Orthorhombic TiMo3Si2 from first principles

TiMo3Si2 was built from Ti2Si (I4/mcm; itself a constructed crystal) by replacing 75% of the Ti by Mo in an ordered pattern.

Structure relaxed by r2SCAN in a DFT program. Relaxed separately: the hybrid HSE06, PBEsol and the machine-learned potential PET-MAD-S 1.6.

Computing times, on virtual CPUs of a shared AMD EPYC server
Method | k-points | One run
r2SCAN | 9×9×9 | 76 s on 1 CPU
PBEsol | 9×9×9 | 52 s on 1 CPU
HSE06 | 7×7×7 | 73 s on 4 CPUs
PET-MAD-S 1.6 | n/a | under 1 s on 1 CPU
One run is the wall time to compute the 6-atom cell from scratch, at fixed geometry with those k-points, plus any analysis of its bands, orbitals and charges, which differs between methods.

HSE06 tends to make a metal's bands too wide and its moments too large, so a GGA is often nearer to measurement. The density of states is a broadened average over interpolated bands, and can be 20% or more from the value at the Fermi level itself.

Property | r2SCAN | HSE06 | PBEsol | PET-MAD-S 1.6
Formation energy (eV/atom) | −0.454 | −0.450 | −0.489 | −0.473
Volume per atom (Å³) | 14.58 | 14.40 | 14.36 | 14.54
Bulk modulus (GPa) | n/a | 238 | 229 | 188
Density of states within 0.4 eV of E_F (states/eV per atom) | 0.76 | 0.60 | 0.81 | n/a
Shear modulus (GPa) | n/a | n/a | 117 | 116
Debye temperature from elasticity (K) | n/a | n/a | 536 | 535

It has no band gap in r2SCAN, and the states at the Fermi level are mainly Mo d and Ti d. It has none in HSE06 either.

At 0 K, r2SCAN finds no imaginary vibration at the zone centre. Its r2SCAN energy of mixing from Ti2Si and Mo2Si in the I4/mcm structure is −36 meV/atom.

The crystal is orthorhombic (Fmm2). Its primitive cell in POSCAR format:
TiMo3Si2
1.0
-2.9884 2.9884 2.4789
2.9884 -2.9884 2.4789
2.952 2.952 -2.4789
Si Ti Mo
2 1 3
Direct
0.7522 0.7522 0.0045
0.2522 0.2522 0.0045
0.1556 0.6556 0.8112
0.8344 0.3344 0.1688
0.6608 0.8448 0.5055
0.3448 0.1608 0.5055